Relaxed structures: Pm-3m TaIr3(100) on Fm-3m Cu(100)

2 cells of TaIr3(100) on 5 of Cu(100), with [01-1] along [01-3]; the film is strained by +2.7% and +2.7% in the plane and −1.7% along its normal. The learned potential PET-MAD placed the film on the substrate, for up to three pairs of terminations. DFT then relaxed up to 6 Å on each side of the interface, with the rest of the substrate held and the rest of the film rigid, and the same atoms of each slab alone.

The interface (35 Cu, 18 Ir and 6 Ta atoms), relaxed in r2SCAN+rVV10:
59
Lattice="2.5239 5.0479 0 -5.0479 2.5239 0 0 0 35.84" pbc="T T F"
Cu -2.524 2.523 6.866
Cu 0 2.523 6.866
Cu -2.524 5.047 6.866
Cu 0 5.047 6.866
Cu -2.524 7.57 6.866
Cu -1.263 1.261 8.584
Cu -3.787 3.784 8.584
Cu -1.263 3.784 8.584
Cu 1.261 3.784 8.584
Cu -1.263 6.308 8.584
Cu 0.001 0.001 10.362
Cu -2.523 2.525 10.362
Cu 0.001 2.525 10.362
Cu -2.523 5.049 10.362
Cu 0.001 5.049 10.362
Cu -1.262 1.262 12.116
Cu -3.786 3.786 12.116
Cu -1.262 3.786 12.116
Cu 1.262 3.786 12.116
Cu -1.262 6.31 12.116
Cu -5.036 2.534 13.897
Cu -2.535 2.509 13.902
Cu 0.001 2.533 13.901
Cu -2.526 5.048 13.865
Cu -0.003 5.038 13.9
Cu -1.257 1.253 15.644
Cu -3.758 3.832 15.667
Cu -1.305 3.788 15.667
Cu 1.3 3.788 15.673
Cu -1.296 6.261 15.667
Cu -2.591 2.405 17.397
Cu -4.953 2.633 17.43
Cu -0.095 2.595 17.39
Cu 0.082 4.979 17.402
Cu -2.547 5.047 17.656
Ir 0.643 1.857 19.587
Ta -1.84 3.229 19.649
Ta 1.734 4.37 19.649
Ir -0.751 5.758 19.57
Ir -1.315 1.279 21.419
Ir -3.838 2.54 21.458
Ir -0.054 3.806 21.472
Ir -2.574 5.065 21.474
Ir 0.573 1.913 23.382
Ta -1.964 3.156 23.431
Ta 1.858 4.449 23.431
Ir -0.678 5.694 23.383
Ir -1.314 1.279 25.27
Ir -3.84 2.542 25.269
Ir -0.054 3.804 25.269
Ir -2.576 5.065 25.27
Ir 0.578 1.907 27.216
Ir -0.684 5.693 27.216
Ta -1.943 3.174 27.27
Ta 1.843 4.436 27.27
Ir -1.314 1.279 28.989
Ir -3.834 2.539 28.988
Ir -0.048 3.8 28.988
Ir -2.576 5.065 28.989

The strained slab of Pm-3m TaIr3(100) alone (18 Ir and 6 Ta atoms), relaxed in r2SCAN+rVV10:
24
Lattice="2.5239 5.0479 0 -5.0479 2.5239 0 0 0 22.4" pbc="T T F"
Ir 0.575 1.901 6.544
Ir -0.687 5.687 6.544
Ta -1.951 3.171 6.581
Ta 1.835 4.433 6.581
Ir -1.319 1.274 8.358
Ir -3.843 2.534 8.358
Ir -0.057 3.796 8.357
Ir -2.581 5.059 8.358
Ir 0.574 1.905 10.286
Ir -0.688 5.691 10.286
Ta -1.949 3.168 10.354
Ta 1.836 4.43 10.354
Ir -1.318 1.274 12.177
Ir -3.844 2.537 12.175
Ir -0.058 3.799 12.175
Ir -2.58 5.059 12.177
Ir 0.574 1.902 14.123
Ir -0.688 5.688 14.123
Ta -1.948 3.169 14.177
Ta 1.838 4.431 14.177
Ir -1.318 1.273 15.896
Ir -3.838 2.533 15.895
Ir -0.052 3.795 15.895
Ir -2.58 5.059 15.896

The interface (35 Cu, 18 Ir and 6 Ta atoms), relaxed in r2SCAN+rVV10:
59
Lattice="2.5239 5.0479 0 -5.0479 2.5239 0 0 0 35.84" pbc="T T F"
Cu -2.524 2.523 6.885
Cu 0 2.523 6.885
Cu -2.524 5.047 6.885
Cu 0 5.047 6.885
Cu -2.524 7.57 6.885
Cu -1.263 1.261 8.603
Cu -3.787 3.784 8.603
Cu -1.263 3.784 8.603
Cu 1.261 3.784 8.603
Cu -1.263 6.308 8.603
Cu 0.001 0.001 10.381
Cu -2.523 2.525 10.381
Cu 0.001 2.525 10.381
Cu -2.523 5.049 10.381
Cu 0.001 5.049 10.381
Cu -1.262 1.262 12.134
Cu -3.786 3.786 12.134
Cu -1.262 3.786 12.134
Cu 1.262 3.786 12.134
Cu -1.262 6.31 12.134
Cu -2.516 2.522 13.913
Cu -0.006 2.525 13.918
Cu -0.001 5.049 13.898
Cu -2.523 5.056 13.918
Cu -2.526 7.565 13.914
Cu -3.783 3.778 15.64
Cu -1.284 1.228 15.697
Cu -1.241 3.818 15.694
Cu 1.227 3.814 15.694
Cu -1.228 6.295 15.696
Cu -0.034 2.425 17.392
Cu -4.954 2.479 17.418
Cu -2.462 2.62 17.418
Cu -2.621 5.1 17.384
Cu -0.037 5.054 17.72
Ir -0.737 0.695 19.597
Ir -3.273 1.904 19.602
Ir 0.57 3.208 19.611
Ir -1.958 4.421 19.613
Ta -1.347 2.554 21.341
Ta -2.614 6.347 21.34
Ir -3.871 3.816 21.402
Ir -0.086 5.086 21.427
Ir -0.717 0.664 23.347
Ir -3.241 1.927 23.348
Ir 0.545 3.188 23.346
Ir -1.98 4.451 23.346
Ta -1.35 2.558 25.167
Ir -3.872 3.819 25.228
Ir -0.086 5.081 25.228
Ta -2.612 6.344 25.167
Ir -0.714 0.663 27.17
Ir -3.24 1.927 27.168
Ir 0.546 3.189 27.168
Ir -1.976 4.449 27.17
Ta -1.347 2.56 28.959
Ir -3.867 3.817 29.004
Ir -0.081 5.079 29.004
Ta -2.61 6.346 28.959

The strained slab of Pm-3m TaIr3(100) alone (18 Ir and 6 Ta atoms), relaxed in r2SCAN+rVV10:
24
Lattice="2.5239 5.0479 0 -5.0479 2.5239 0 0 0 22.4" pbc="T T F"
Ir -0.719 0.667 6.516
Ir -3.243 1.929 6.516
Ir 0.543 3.191 6.516
Ir -1.981 4.453 6.516
Ta -1.35 2.56 8.198
Ta -2.612 6.346 8.198
Ir -3.874 3.822 8.316
Ir -0.088 5.084 8.316
Ir -0.719 0.667 10.233
Ir -3.243 1.928 10.233
Ir 0.543 3.19 10.233
Ir -1.981 4.453 10.233
Ta -1.351 2.561 12.058
Ir -3.873 3.821 12.118
Ir -0.088 5.083 12.118
Ta -2.613 6.346 12.058
Ir -0.716 0.665 14.061
Ir -3.241 1.93 14.058
Ir 0.545 3.192 14.058
Ir -1.978 4.451 14.061
Ta -1.349 2.562 15.85
Ta -2.611 6.348 15.85
Ir -3.869 3.819 15.894
Ir -0.083 5.081 15.894
